Relaxed point defects in Ag2CdSiSe3S (Cm)

Each is one defect in a periodic cell, named by the atoms that it adds and removes. Nearby atoms may have rearranged, and its site needn't be the most stable one. Unless it was free, the lattice is the bulk crystal's, which may come from another functional.

As in place of one Se atom (Ag12AsCd6S6Se17Si6, charge +1), relaxed in r2SCAN+rVV10:
48
Lattice="3.9692 8.1486 -5.9284 4.0808 8.1486 5.9443 8.05 -8.1486 0.016" pbc="T T T"
S 11.918 -0.182 -4.585
S 7.791 4.059 -4.338
Cd 10.104 4.326 -3.271
Si 10.321 0.014 -3.196
Cd 5.991 8.051 -3.135
Cd 6.123 -0.037 -2.953
Si 6.145 4.055 -2.989
Cd 10.034 -4.052 -2.905
As 10.688 2.051 -1.971
Se 5.204 10.348 -1.861
Se 10.155 -1.679 -1.665
Se 13.87 5.768 -1.668
Se 9.79 10.05 -1.664
Se 2 1.779 -1.622
Se 6.355 2.252 -1.557
Se 6.002 5.868 -1.606
Se 10.065 6.418 -1.642
Se 6.042 -2.28 -1.538
Ag 8.679 1.975 -0.222
Ag 4.147 2.154 -0.176
Ag 8.098 -1.3 -0.137
Ag 11.843 10.357 -0.105
Ag 7.878 14.084 -0.148
Ag 8.025 6.131 -0.003
Ag 7.985 -6.179 0.095
Ag 3.951 -2.132 0.06
Ag 3.974 5.677 0.069
Ag 11.954 6.067 0.185
Ag 11.411 1.963 0.499
Ag 8.412 9.887 0.455
Se 8.309 -3.781 1.12
Se 4.292 0.048 1.468
Se 8.373 4.021 1.528
Se 4.34 7.954 1.51
Se 12.46 8.295 1.523
Se 8.344 12.173 1.629
S 7.835 0.269 1.706
S 3.694 3.836 1.708
S 11.878 4.098 1.722
S 7.891 7.93 1.758
Si 9.878 -4.068 2.721
Cd 6.055 4.131 2.842
Si 6.075 0.076 2.903
Cd 10.106 -0.062 2.963
Si 10.149 4.08 2.989
Si 6.127 8.105 2.951
Se 10.071 2.237 4.341
Se 6.053 6.295 4.336

As in place of one Se atom (Ag24AsCd12S12Se35Si12, charge -1), relaxed in r2SCAN+rVV10:
96
Lattice="-0.0558 12.2229 -5.9364 -7.9385 0 11.8567 8.1615 0 11.8887" pbc="T T T"
S -0.224 12.184 -4.326
Se 1.974 9.948 -1.694
Se -2.043 10.367 -1.707
Ag -0.077 1.881 0.046
Ag -0.086 6.274 0.015
Ag -0.097 10.07 -0.01
Se 0.341 4.087 1.431
S -0.168 8.176 1.616
S -4.222 12.219 1.641
S 3.88 12.193 1.65
Si 2.129 4.063 2.849
Si -1.875 0.058 2.934
Cd -1.907 3.898 2.947
Si -1.906 8.144 2.861
Cd 2.109 8.124 2.863
Si -5.944 12.2 2.884
Si 2.138 12.194 2.893
Se -2.003 6.309 4.197
Se -1.999 9.973 4.232
Se 2.073 2.267 4.25
Se 2.017 5.865 4.258
Se 6.044 9.93 4.272
Se -6.034 10.385 4.268
Se 2.036 10.38 4.28
As -2.005 1.792 4.389
Ag -4.07 1.742 5.811
Ag -0.043 2.205 5.873
Ag -0.069 5.925 5.907
Ag -3.996 6.186 5.927
Ag 3.979 6.245 5.927
Ag -4.031 10.021 5.922
Ag -0.036 10.335 5.928
Ag 4.01 1.86 5.962
Ag 4.01 10.013 5.962
Se -3.632 3.989 7.345
Se 0.394 8.125 7.345
Se 0.444 0.026 7.358
Se 4.416 4.061 7.389
Se -3.636 12.209 7.357
Se 4.461 12.175 7.373
S -4.138 8.113 7.525
S -0.099 4.062 7.566
S 3.911 8.111 7.569
S -0.106 12.206 7.566
Cd -1.838 0.001 8.733
Cd 2.164 4.049 8.827
Cd -5.847 4.05 8.805
Si -1.85 4.051 8.785
Si 6.198 4.057 8.841
Si -5.868 8.133 8.78
Cd -1.855 8.13 8.768
Si 2.172 8.141 8.802
Cd 6.208 8.123 8.809
Si -1.849 12.203 8.794
Se -5.982 1.786 10.211
Se 2.12 1.78 10.228
Se -1.933 2.241 10.178
Se 6.106 2.256 10.24
Se -1.96 5.869 10.171
Se 6.102 5.869 10.225
Se -5.982 6.328 10.179
Se 2.071 6.336 10.201
Se 2.092 9.96 10.181
Se -1.943 10.387 10.182
Ag -4.005 5.951 11.844
Ag 0.044 10.018 11.849
Ag -4.001 10.338 11.846
Ag 4.096 10.381 11.847
Ag 0.042 1.859 11.859
Ag -3.973 2.181 11.852
Ag 4.04 5.967 11.883
Ag 0.008 6.27 11.852
Ag 4.075 2.159 11.96
Se 0.424 4.073 13.275
Se -3.577 8.138 13.286
Se 4.474 8.175 13.296
Se 0.438 12.202 13.316
S -4.063 4.069 13.471
S 3.949 4.095 13.508
S -0.055 8.142 13.496
Cd -5.858 0.009 14.702
Cd 2.285 0.02 14.723
Cd -1.799 4.046 14.726
Si 2.211 4.073 14.724
Si -1.794 8.127 14.733
Cd 2.244 8.128 14.741
Cd -1.787 12.217 14.766
Se -1.894 1.785 16.129
Se 2.05 2.273 16.117
Se 2.147 5.871 16.14
Se -1.891 6.317 16.128
Ag 0.052 2.191 17.843
Ag 0.096 5.913 17.793
Ag 0.071 10.313 17.812
Se 0.512 8.109 19.224
S 0.004 4.064 19.466

As in place of one Se atom (Ag24AsCd12S12Se35Si12, atomic moments summing to 0.6 μB), relaxed in r2SCAN+rVV10:
96
Lattice="-0.0558 12.2229 -5.9364 -7.9385 0 11.8567 8.1615 0 11.8887" pbc="T T T"
S -0.224 12.168 -4.381
Se 1.994 9.958 -1.686
Se -2.048 10.376 -1.739
Ag -0.122 6.397 -0.068
Ag -0.084 10.046 -0.055
Ag -0.097 1.903 0.033
Se 0.385 4.155 1.324
Se 0.325 12.215 1.429
S -0.163 8.201 1.628
Cd -1.876 4.067 2.762
Si 2.075 4.078 2.863
Cd 2.121 8.134 2.875
Si -1.904 8.173 2.864
Si -5.933 12.221 2.864
Cd -1.915 12.212 2.87
Si 2.116 12.218 2.865
As -1.94 1.882 4.153
Se -2.004 6.33 4.197
Se 6.038 9.958 4.232
Se -6.008 10.398 4.236
Se 1.845 2.25 4.252
Se 1.986 5.872 4.276
Se -1.992 9.967 4.282
Se 2.028 10.41 4.258
Ag 3.869 1.845 5.839
Ag -3.717 1.894 5.923
Ag -0.09 5.981 5.942
Ag 3.969 6.227 5.938
Ag -3.992 6.272 5.925
Ag 4.008 10.007 5.929
Ag -4.051 10.064 5.943
Ag -0.004 10.391 5.946
Ag -0.232 2.177 5.979
Se 4.42 4.015 7.33
Se 4.404 12.2 7.345
Se -3.653 4.096 7.411
Se 0.376 8.172 7.361
S 3.895 0.01 7.545
S -4.139 0.03 7.561
S -0.122 4.094 7.578
S 3.894 8.124 7.553
S -4.118 8.156 7.551
Si 6.195 4.035 8.79
Cd -5.914 4.058 8.82
Si -1.852 4.081 8.831
Cd 2.196 4.06 8.784
Si -5.86 8.14 8.784
Cd -1.851 8.141 8.816
Si 2.163 8.138 8.802
Cd 6.203 8.111 8.769
Cd -5.904 12.208 8.755
Si -1.851 12.219 8.838
Cd 2.194 12.195 8.827
Si 6.211 12.208 8.775
Se -5.977 1.792 10.21
Se 2.099 1.805 10.194
Se 6.107 2.24 10.201
Se -1.934 2.258 10.208
Se -1.929 5.883 10.23
Se 6.082 5.853 10.174
Se -5.955 6.341 10.192
Se 2.045 6.319 10.18
Se 2.089 9.933 10.217
Se -1.941 10.401 10.217
Ag 0.054 1.836 11.849
Ag 4.029 6.061 11.847
Ag 4.108 10.427 11.841
Ag -3.989 2.23 11.856
Ag 4.067 2.19 11.895
Ag -3.998 5.856 11.875
Ag 0.05 6.177 11.926
Ag 0.039 10.024 11.89
Ag -3.992 10.312 11.89
Se -3.565 0.029 13.316
Se -3.583 8.097 13.282
Se 4.48 8.219 13.296
Se 0.45 3.998 13.365
S 3.962 4.136 13.435
S -0.058 8.118 13.492
S -0.046 0.015 13.551
S -4.064 4.031 13.571
Si 2.287 4.068 14.743
Si -1.8 8.129 14.727
Cd 2.236 8.135 14.726
Cd -1.779 4.054 14.816
Se 2.175 5.874 16.136
Se -1.877 1.781 16.205
Se 2.353 2.255 16.168
Se -1.889 6.346 16.155
Ag 0.233 2.179 17.717
Ag 0.115 5.906 17.783
Ag 0.079 10.275 17.755
Se 0.514 0.004 19.232
Se 0.527 8.113 19.217
S 0.001 4.028 19.413
Cd -1.75 0.002 20.632

Al in place of one Si atom (Ag24AlCd12S12Se36Si11, charge -1), relaxed in r2SCAN+rVV10:
96
Lattice="-0.0558 12.2229 -5.9364 -7.9385 0 11.8567 8.1615 0 11.8887" pbc="T T T"
Se 1.959 9.968 -1.658
Se -2.055 10.413 -1.675
Ag -0.073 1.883 0.002
Ag -0.074 6.274 0.006
Ag -0.082 10.031 0.007
Se 0.335 4.078 1.437
S -0.169 0.005 1.637
S -0.17 8.151 1.639
Si -1.907 0.002 2.868
Cd -1.909 4.071 2.867
Si 2.119 4.065 2.888
Cd 2.123 8.14 2.875
Si -1.909 8.154 2.876
Cd -1.909 12.221 2.884
Se -6.03 10.4 4.238
Se -1.998 1.811 4.266
Se 2.004 2.255 4.273
Se 2.022 5.882 4.275
Se -2 6.334 4.258
Se -2.002 9.954 4.269
Se 6.052 9.971 4.284
Se 2.029 10.401 4.256
Ag -4.051 1.883 5.937
Ag 3.995 1.891 5.945
Ag -0.026 2.199 5.948
Ag -0.028 5.953 5.941
Ag -4.044 6.278 5.937
Ag -4.062 10.021 5.936
Ag 3.994 10.029 5.949
Ag -0.021 10.325 5.935
Ag 3.998 6.275 5.95
Se -3.691 12.22 7.301
Se 0.392 0.001 7.38
Se -3.629 4.078 7.361
Se 4.416 4.089 7.396
Se 0.391 8.13 7.38
S -4.141 0.004 7.573
S 3.907 0.006 7.57
S -0.118 4.077 7.576
S -4.134 8.142 7.576
S 3.91 8.151 7.586
Si -5.89 0.001 8.801
Si 2.183 0.002 8.82
Cd -5.87 4.08 8.799
Si -1.855 4.06 8.818
Cd 2.173 4.083 8.811
Si 6.197 4.086 8.835
Si -5.87 8.16 8.812
Si 2.169 8.158 8.825
Cd 6.203 8.15 8.816
Cd -5.847 12.221 8.754
Al -1.842 12.22 8.809
Cd -1.845 8.172 8.861
Se -5.969 1.824 10.177
Se 2.091 1.825 10.196
Se -1.949 2.256 10.208
Se 6.108 2.264 10.216
Se -1.939 5.871 10.197
Se 6.106 5.897 10.229
Se -5.965 6.341 10.195
Se 2.078 6.34 10.212
Se 2.097 9.969 10.21
Se -1.938 10.347 10.267
Ag 0.04 1.913 11.87
Ag -4 2.201 11.88
Ag 4.057 2.2 11.889
Ag -3.987 5.957 11.868
Ag 4.048 5.954 11.891
Ag 0.026 6.277 11.879
Ag 0.041 10.01 11.891
Ag -3.991 10.344 11.872
Ag 4.058 10.351 11.888
Se 4.481 0.001 13.314
Se 0.44 4.098 13.32
Se -3.576 8.14 13.315
Se 4.473 8.149 13.315
S 0.02 0.006 13.429
S -4.085 4.091 13.507
S 3.96 4.077 13.525
S -0.057 8.138 13.531
Cd 2.199 0 14.693
Cd -1.802 4.046 14.793
Si 2.217 4.065 14.764
Si -1.798 8.148 14.76
Cd 2.229 8.139 14.752
Se 2.148 2.254 16.148
Se -1.889 6.344 16.149
Se -1.882 1.872 16.204
Se 2.146 5.882 16.154
Ag 0.092 2.224 17.827
Ag 0.087 5.959 17.816
Ag 0.094 10.349 17.813
Se 0.509 0.005 19.23
Se 0.511 8.15 19.246
S 0.002 4.098 19.467
Cd -1.738 0 20.656

Al in place of one Si atom (Ag24AlCd12S12Se36Si11, charge +1), relaxed in r2SCAN+rVV10:
96
Lattice="-0.0558 12.2229 -5.9364 -7.9385 0 11.8567 8.1615 0 11.8887" pbc="T T T"
Se -2.056 10.416 -1.666
Se 1.984 9.98 -1.649
Ag -0.084 1.884 0.008
Ag -0.069 6.276 0.005
Ag -0.075 10.028 0.002
Se 0.335 4.081 1.438
S -0.168 0.007 1.643
S -0.171 8.151 1.636
Si -1.909 0.003 2.873
Cd -1.911 4.079 2.869
Si 2.116 4.076 2.89
Si -1.918 8.147 2.863
Cd 2.106 8.156 2.895
Cd -1.919 12.22 2.862
Se -6.032 10.413 4.245
Se -2.002 1.819 4.268
Se 2.027 2.261 4.278
Se 2.018 5.888 4.281
Se -2.003 6.341 4.261
Se -2.008 9.954 4.261
Se 6.041 9.983 4.285
Se 2.019 10.421 4.267
Ag -4.057 1.893 5.925
Ag -0.025 2.204 5.936
Ag -0.035 5.961 5.941
Ag -4.049 6.293 5.941
Ag -4.048 10.045 5.944
Ag 3.987 10.033 5.946
Ag -0.063 10.324 5.944
Ag 4.004 1.931 5.961
Ag 3.974 6.301 5.967
Se 0.377 0.006 7.364
Se -3.635 4.091 7.357
Se 4.404 4.113 7.407
Se 0.372 8.141 7.386
S -0.011 12.22 7.506
S -4.15 0.009 7.553
S 3.895 0.017 7.573
S -0.111 4.082 7.569
S -4.125 8.16 7.577
S 3.909 8.173 7.605
Si 2.16 0.012 8.816
Cd -5.866 4.088 8.805
Si -1.852 4.067 8.805
Cd 2.164 4.084 8.83
Si 6.192 4.094 8.847
Si -5.864 8.166 8.814
Si 2.161 8.163 8.832
Cd 6.21 8.154 8.827
Cd 2.176 12.22 8.785
Cd -1.844 8.148 8.876
Se -5.989 1.821 10.181
Se 2.075 1.824 10.207
Se -1.952 2.259 10.198
Se 6.1 2.272 10.226
Se -1.941 5.86 10.218
Se 6.099 5.903 10.246
Se -5.951 6.348 10.202
Se 2.067 6.348 10.222
Se 2.059 9.971 10.229
Se -1.941 10.352 10.253
Ag 0.011 1.895 11.88
Ag -4.012 2.235 11.856
Ag 4.044 2.201 11.888
Ag 4.04 5.944 11.899
Ag -3.989 5.954 11.886
Ag 0.023 6.267 11.898
Ag 0.003 9.991 11.91
Ag -3.975 10.34 11.882
Ag 4.045 10.352 11.877
Se -3.646 0.031 13.233
Se 4.48 0.004 13.315
Se 0.425 4.082 13.327
Se -3.592 8.144 13.326
Se 4.46 8.151 13.305
S -4.074 4.084 13.519
S 3.956 4.066 13.531
S -0.056 8.129 13.547
Cd -5.804 0.002 14.702
Al -1.784 0.007 14.731
Cd -1.801 4.087 14.812
Si 2.218 4.069 14.771
Cd 2.238 8.143 14.768
Si -1.808 8.153 14.772
Se -1.896 1.883 16.196
Se 2.117 2.256 16.16
Se 2.135 5.882 16.165
Se -1.899 6.361 16.182
Ag 0.052 2.245 17.836
Ag 0.089 5.975 17.834
Ag 0.084 10.36 17.809
Se 0.491 0.006 19.23
Se 0.516 8.173 19.25
S 0.002 4.106 19.478
Cd -1.754 0.014 20.664
Si 2.27 0.005 20.68

P in place of one S atom (Ag12Cd6PS5Se18Si6, charge +1), loosely relaxed in r2SCAN+rVV10:
48
Lattice="3.9692 8.1486 -5.9284 4.0808 8.1486 5.9443 8.05 -8.1486 0.016" pbc="T T T"
S 7.721 4.172 -4.322
Se 4.159 5.026 -4.254
P 3.972 7.444 -4.138
Cd 10.074 4.004 -3.164
Cd 6.178 0.066 -3.029
Cd 9.938 -3.996 -2.88
Si 10.105 -0.249 -2.927
Si 6.135 4.383 -2.914
Cd 6.153 8.171 -2.903
Se 5.889 2.427 -1.77
Se 13.772 5.894 -1.85
Se 10.039 6.298 -1.789
Se 5.956 -2.231 -1.691
Se 10.063 1.722 -1.744
Se 1.923 1.816 -1.681
Se 10.204 9.947 -1.638
Se 5.89 10.471 -1.592
Se 9.803 -1.854 -1.354
Se 6.282 5.992 -1.341
Ag 7.785 14.863 -0.603
Ag 7.969 9.624 -0.418
Ag 7.938 1.913 -0.141
Ag 3.976 5.889 -0.117
Ag 3.909 2.27 -0.049
Ag 3.977 -2.035 0.069
Ag 11.846 2.134 0.104
Ag 11.873 5.968 0.06
Ag 12.17 10.356 0.11
Ag 8.141 -6.92 0.191
Ag 7.645 -2.192 0.297
Ag 8.395 6.418 0.268
Se 8.363 -4.462 1.344
Se 8.4 4.042 1.437
Se 4.384 8.089 1.402
S 7.861 -0.005 1.495
Se 4.346 0.139 1.478
Se 12.481 8.099 1.479
S 3.848 4.085 1.646
S 11.877 4.071 1.652
S 7.963 8.391 1.685
Si 6.189 0.024 2.829
Cd 10.137 0.097 2.797
Si 2.075 4.014 2.811
Si 6.163 8.189 2.83
Cd 6.141 4.056 2.853
Si 10.156 4.056 2.927
Se 6.154 6.36 4.201
Se 10.22 2.266 4.355

P in place of one S atom (Ag24Cd12PS11Se36Si12, charge -1), relaxed in r2SCAN+rVV10:
96
Lattice="-0.0558 12.2229 -5.9364 -7.9385 0 11.8567 8.1615 0 11.8887" pbc="T T T"
Se 1.997 9.945 -1.665
Se -2.085 10.431 -1.66
Ag -0.087 6.346 -0.023
Ag -0.082 10.042 -0.047
Ag -0.116 1.953 0.081
P -0.171 0.016 1.47
Se 0.346 4.172 1.452
S -0.175 8.196 1.64
Si -1.851 0.002 2.819
Cd -1.89 4.015 2.888
Si 2.117 4.093 2.902
Si -1.911 8.152 2.876
Cd 2.109 8.161 2.877
Si -5.946 12.216 2.878
Cd -1.913 12.221 2.854
Se -2.028 1.79 4.287
Se 2.045 2.278 4.266
Se 2.036 5.914 4.289
Se -2.003 6.33 4.252
Se 6.068 9.923 4.288
Se -2.016 9.962 4.273
Se -6.051 10.396 4.253
Se 2.033 10.421 4.282
Ag -4.066 1.874 5.932
Ag -0.017 2.204 5.897
Ag -0.034 5.946 5.936
Ag -4.046 6.281 5.929
Ag -4.078 10.054 5.94
Ag -0.027 10.348 5.939
Ag 3.99 1.873 5.955
Ag 4.003 6.287 5.965
Ag 4.028 10.054 5.96
Se 0.394 0.008 7.365
Se -3.634 4.078 7.355
Se 4.404 4.081 7.37
Se 0.392 8.145 7.371
Se 4.363 12.219 7.418
S -4.154 0.001 7.569
S 3.921 0.008 7.606
S -0.121 4.063 7.568
S -4.134 8.152 7.564
S 3.915 8.163 7.593
Cd -6.055 12.217 8.693
Si 2.166 0.006 8.822
Cd -5.878 4.049 8.795
Si -1.859 4.07 8.806
Cd 2.164 4.065 8.805
Si 6.179 4.084 8.825
Si -5.869 8.135 8.818
Si 2.174 8.15 8.823
Cd -1.856 8.155 8.802
Cd 6.224 8.203 8.833
Si -1.878 12.221 8.802
Cd 2.15 12.216 8.815
Se -5.998 1.806 10.197
Se 2.085 1.814 10.22
Se -1.968 2.261 10.203
Se 6.113 2.294 10.224
Se -1.941 5.884 10.196
Se 6.094 5.905 10.205
Se -5.958 6.309 10.196
Se 2.078 6.329 10.206
Se 2.065 9.947 10.225
Se -1.949 10.413 10.204
Ag 0.019 1.877 11.869
Ag -4.028 2.177 11.883
Ag 4.079 2.166 11.904
Ag 4.052 5.938 11.887
Ag -3.989 5.952 11.872
Ag 0.03 6.266 11.879
Ag 0.016 10.023 11.884
Ag -3.995 10.364 11.884
Ag 4.054 10.351 11.887
Se -3.615 0.002 13.339
Se 0.441 4.068 13.311
Se -3.589 8.145 13.292
Se 4.477 8.143 13.308
Se 0.43 12.214 13.319
S -0.075 0.002 13.511
S -4.088 4.077 13.503
S 3.967 4.065 13.527
S -0.067 8.137 13.508
Cd -1.811 4.059 14.739
Si -1.812 8.137 14.741
Cd 2.234 8.151 14.74
Si 2.227 4.066 14.758
Cd -1.788 12.219 14.803
Se -1.896 1.803 16.141
Se 2.136 5.885 16.14
Se -1.899 6.323 16.132
Se 2.109 2.267 16.158
Ag 0.065 2.187 17.827
Ag 0.078 5.912 17.797
Ag 0.067 10.314 17.881
Se 0.522 8.08 19.254
S -0.015 4.064 19.452

P in place of one S atom (Ag24Cd12PS11Se36Si12, atomic moments summing to 0.7 μB), relaxed in r2SCAN+rVV10:
96
Lattice="-0.0558 12.2229 -5.9364 -7.9385 0 11.8567 8.1615 0 11.8887" pbc="T T T"
P -0.128 12.219 -4.152
Se -2.112 10.402 -1.586
Se 2.071 9.932 -1.537
Ag -0.035 1.557 -0.011
Ag -0.075 10.009 -0.021
Ag -0.054 6.078 0.165
Se 0.376 12.204 1.447
Se 0.322 3.851 1.455
S -0.171 8.116 1.607
S -4.183 12.213 1.631
Cd 2.116 8.181 2.841
Cd -1.921 4.044 2.909
Si 2.125 4.024 2.908
Si -1.894 8.121 2.873
Cd -1.877 12.212 2.854
Si 2.139 12.217 2.915
Si -1.927 0 2.965
Se 1.962 5.892 4.213
Se -1.979 9.944 4.249
Se -1.961 6.32 4.279
Se 6.077 9.927 4.315
Se -5.993 10.4 4.253
Se 2.067 10.399 4.3
Se -2.03 1.816 4.357
Se 2.12 2.29 4.385
Ag -0.001 2.187 5.947
Ag -4.033 6.319 5.909
Ag 3.934 6.281 5.867
Ag -4.012 10.045 5.937
Ag -0.013 10.329 5.931
Ag -4.109 1.911 5.986
Ag 4.133 1.908 6.033
Ag 0.005 5.923 5.99
Ag 4.052 10.046 6.003
Se -3.608 4.114 7.362
Se 4.417 4.137 7.412
Se 0.381 8.137 7.386
Se -7.671 8.379 7.38
Se -3.643 12.207 7.42
S 3.944 0.008 7.626
S -0.101 4.048 7.613
S 3.898 8.113 7.58
S -4.147 8.161 7.583
S -0.109 12.215 7.554
Cd -5.881 4.084 8.739
Si -5.856 -0.001 8.812
Si -1.849 4.065 8.837
Si 6.217 4.123 8.831
Cd -1.863 8.115 8.827
Si 2.166 8.134 8.829
Si -5.874 8.203 8.839
Cd 6.169 8.19 8.839
Si -1.832 12.208 8.816
Cd 2.185 4.059 8.857
Cd -5.856 12.217 8.928
Se -6.075 6.338 10.148
Se -5.935 1.835 10.17
Se -1.945 2.24 10.209
Se 6.17 2.311 10.232
Se -1.962 5.864 10.245
Se 6.178 5.923 10.233
Se 2.074 6.334 10.235
Se 2.078 9.951 10.208
Se -1.9 10.395 10.204
Se 2.127 1.797 10.255
Ag -4.121 5.919 11.8
Ag 4.097 5.875 11.832
Ag 0.043 1.897 11.872
Ag -3.979 2.152 11.901
Ag 4.141 2.189 11.91
Ag 0.028 6.277 11.898
Ag 0.054 10.033 11.913
Ag -3.845 10.325 11.975
Ag 3.984 10.284 11.954
Se 0.452 4.076 13.322
Se -3.555 8.077 13.308
Se 4.48 8.079 13.325
Se 0.446 12.221 13.344
Se 4.465 0.009 13.373
S -4.098 4.074 13.495
S -0.044 8.144 13.536
S 3.963 4.077 13.551
Cd -1.808 4.056 14.733
Cd 2.207 0.001 14.754
Si 2.22 4.075 14.788
Si -1.786 8.118 14.769
Cd 2.249 8.109 14.77
Se -1.844 1.8 16.138
Se 2.115 2.257 16.167
Se 2.105 5.872 16.2
Se -1.873 6.309 16.161
Ag 0.113 10.664 17.794
Ag 0.085 2.19 17.876
Ag 0.059 6.177 17.927
S -0.011 4.148 19.402
Cd -1.732 0 20.753

N in place of one Se atom (Ag12Cd6NS6Se17Si6, charge -1), relaxed in r2SCAN+rVV10:
48
Lattice="3.9692 8.1486 -5.9284 4.0808 8.1486 5.9443 8.05 -8.1486 0.016" pbc="T T T"
S 11.825 0.078 -4.197
S 7.856 4.078 -4.223
Si 6.103 4.078 -3.006
Cd 6.047 8.195 -2.991
Si 10.106 0.281 -2.856
Cd 10.097 3.648 -2.845
N 10.035 1.659 -1.922
Se 6.003 -2.283 -1.707
Se 2.005 1.855 -1.696
Se 10.081 6.224 -1.725
Se 10.02 -1.705 -1.624
Se 6.125 2.292 -1.572
Se 5.994 5.895 -1.611
Se 14.079 5.923 -1.619
Se 10.012 9.909 -1.635
Se 5.883 10.461 -1.564
Ag 8.5 1.802 -0.297
Ag 11.455 2.194 -0.294
Ag 8.021 -6.244 0.031
Ag 3.958 -2.228 0.006
Ag 7.976 -1.885 0.044
Ag 3.994 2.172 -0.009
Ag 8.063 6.218 0.008
Ag 7.932 10.047 0.009
Ag 3.909 5.99 0.071
Ag 12.007 5.999 0.087
Ag 11.991 10.341 0.055
Ag 7.987 14.498 0.095
Se 8.362 3.969 1.418
Se 4.354 8.258 1.397
Se 8.317 -4.056 1.544
Se 4.321 -0.016 1.48
Se 12.429 8.187 1.533
Se 8.393 12.239 1.485
S 7.859 0.08 1.587
S 11.876 3.961 1.559
S 7.886 8.136 1.635
S 3.821 4.052 1.662
Si 10.166 4.045 2.85
Si 6.154 -0.052 2.877
Cd 10.146 0.007 2.853
Cd 6.132 4.04 2.888
Si 2.087 4.082 2.921
Cd 14.141 4.187 2.89
Si 6.128 8.174 2.859
Cd 10.172 8.2 2.904
Se 10.088 2.265 4.292
Se 6.038 6.35 4.255

N in place of one Se atom (Ag12Cd6NS6Se17Si6, charge +1), relaxed in r2SCAN+rVV10:
48
Lattice="3.9692 8.1486 -5.9284 4.0808 8.1486 5.9443 8.05 -8.1486 0.016" pbc="T T T"
S 11.848 0.069 -4.161
S 7.856 4.102 -4.227
Cd 6.101 0.046 -3.009
Si 6.114 4.077 -2.993
Cd 2.035 4.161 -3.032
Si 10.115 0.272 -2.875
Cd 10.104 3.716 -2.947
Cd 6.046 8.165 -2.905
N 10.06 1.687 -1.95
Se 6.054 -2.328 -1.716
Se 2.033 1.839 -1.664
Se 10.115 6.243 -1.693
Se 9.981 -1.683 -1.601
Se 14.053 5.907 -1.609
Se 9.975 9.889 -1.576
Se 6.171 2.291 -1.518
Se 5.972 5.855 -1.542
Se 5.853 10.474 -1.516
Ag 8.627 2.27 -0.436
Ag 11.415 2.368 -0.391
Ag 8.023 -6.285 0.017
Ag 4.01 -2.179 -0.027
Ag 4.009 2.118 0.02
Ag 8.084 6.236 -0.029
Ag 11.989 10.394 0.018
Ag 7.945 -1.818 0.088
Ag 3.848 6.006 0.097
Ag 12.001 6.026 0.132
Ag 7.899 10.023 0.055
Ag 7.942 14.51 0.09
Se 4.372 8.27 1.413
Se 8.329 -4.066 1.5
Se 4.295 -0.04 1.541
S 11.887 3.938 1.538
Se 8.314 4.01 1.476
Se 12.433 8.24 1.547
Se 8.398 12.24 1.513
S 7.839 0.168 1.578
S 3.805 4.041 1.671
S 7.911 8.107 1.67
Cd 10.133 -0.023 2.823
Si 10.177 3.996 2.846
Si 6.167 -0.038 2.881
Si 2.068 4.078 2.919
Si 6.137 8.159 2.87
Cd 6.055 4.019 2.968
Se 10.097 2.229 4.295
Se 6.046 6.353 4.304

N in place of one Se atom (Ag12Cd6NS6Se17Si6, atomic moments summing to 0.8 μB), loosely relaxed in r2SCAN+rVV10:
48
Lattice="3.9692 8.1486 -5.9284 4.0808 8.1486 5.9443 8.05 -8.1486 0.016" pbc="T T T"
S 11.843 0.072 -4.175
S 7.85 4.1 -4.226
Cd 10.079 -3.975 -3.019
Si 6.109 4.079 -2.991
Si 10.115 0.268 -2.875
Cd 10.106 3.705 -2.937
Cd 6.046 8.167 -2.927
N 10.065 1.681 -1.957
Se 6.047 -2.311 -1.703
Se 2.037 1.849 -1.668
Se 10.102 6.226 -1.697
Se 9.99 -1.688 -1.606
Se 5.971 5.864 -1.558
Se 14.06 5.917 -1.61
Se 9.975 9.89 -1.582
Se 6.166 2.282 -1.537
Se 5.852 10.469 -1.534
Ag 8.614 2.25 -0.434
Ag 11.423 2.355 -0.373
Ag 8.031 -6.275 0.019
Ag 3.997 -2.188 -0.016
Ag 4.021 2.119 0.022
Ag 8.073 6.238 -0.013
Ag 7.895 10.028 0.048
Ag 11.989 10.389 0.025
Ag 7.966 -1.816 0.098
Ag 3.858 6.011 0.108
Ag 12.005 6.022 0.133
Ag 7.962 14.502 0.095
Se 4.368 8.274 1.416
Se 8.332 -4.058 1.504
Se 4.303 -0.039 1.534
Se 8.323 4.01 1.476
Se 12.431 8.236 1.541
Se 8.397 12.237 1.509
S 7.833 0.165 1.589
S 11.883 3.947 1.556
S 3.805 4.04 1.671
S 7.898 8.116 1.665
Cd 10.127 -0.016 2.827
Si 6.165 -0.05 2.894
Si 10.176 4.012 2.862
Si 2.07 4.086 2.923
Si 6.132 8.165 2.877
Cd 10.178 8.183 2.925
Cd 6.067 4.016 2.955
Se 10.095 2.235 4.296
Se 6.043 6.348 4.288

Co in place of one Si atom (Ag12Cd6CoS6Se18Si5, charge -1, atomic moments summing to 3.5 μB), loosely relaxed in r2SCAN+rVV10:
48
Lattice="3.9692 8.1486 -5.9284 4.0808 8.1486 5.9443 8.05 -8.1486 0.016" pbc="T T T"
S 11.849 0.006 -4.308
S 7.836 4.098 -4.254
Si 10.113 -0.004 -3.072
Cd 6.114 8.145 -3.122
Si 6.098 4.095 -3.021
Cd 10.119 4.138 -2.96
Se 10.061 -1.814 -1.681
Se 1.948 1.812 -1.688
Se 10.05 1.805 -1.689
Se 6.009 10.401 -1.668
Se 6.001 -2.278 -1.641
Se 5.995 2.279 -1.637
Se 6.026 5.91 -1.636
Se 14.035 5.886 -1.636
Se 10.023 6.324 -1.595
Se 10.023 9.969 -1.596
Ag 7.963 -6.218 0.037
Ag 3.909 -2.172 0.017
Ag 8.031 -1.829 -0.008
Ag 8.029 1.82 -0.011
Ag 3.899 2.153 0.018
Ag 12.01 2.184 0.011
Ag 3.97 5.929 0.016
Ag 11.963 5.909 0.038
Ag 7.997 10.087 0.029
Ag 11.961 10.396 0.038
Ag 7.977 14.432 -0.017
Ag 8.019 6.204 0.062
Se 4.317 -0.004 1.404
Se 4.359 8.145 1.431
Se 8.37 -4.039 1.465
Se 8.354 4.02 1.488
Se 12.395 8.148 1.451
Se 8.391 12.268 1.478
S 7.939 -0.003 1.617
S 3.849 4.06 1.644
S 7.881 8.161 1.633
S 11.891 4.04 1.68
Cd 10.127 -0.006 2.831
Co 6.145 -0.002 2.881
Si 2.111 4.075 2.884
Si 10.146 4.052 2.916
Cd 10.16 8.15 2.913
Si 6.142 8.15 2.868
Cd 6.137 12.215 2.876
Cd 6.118 4.008 2.966
Se 6.05 6.339 4.242
Se 10.066 2.242 4.305
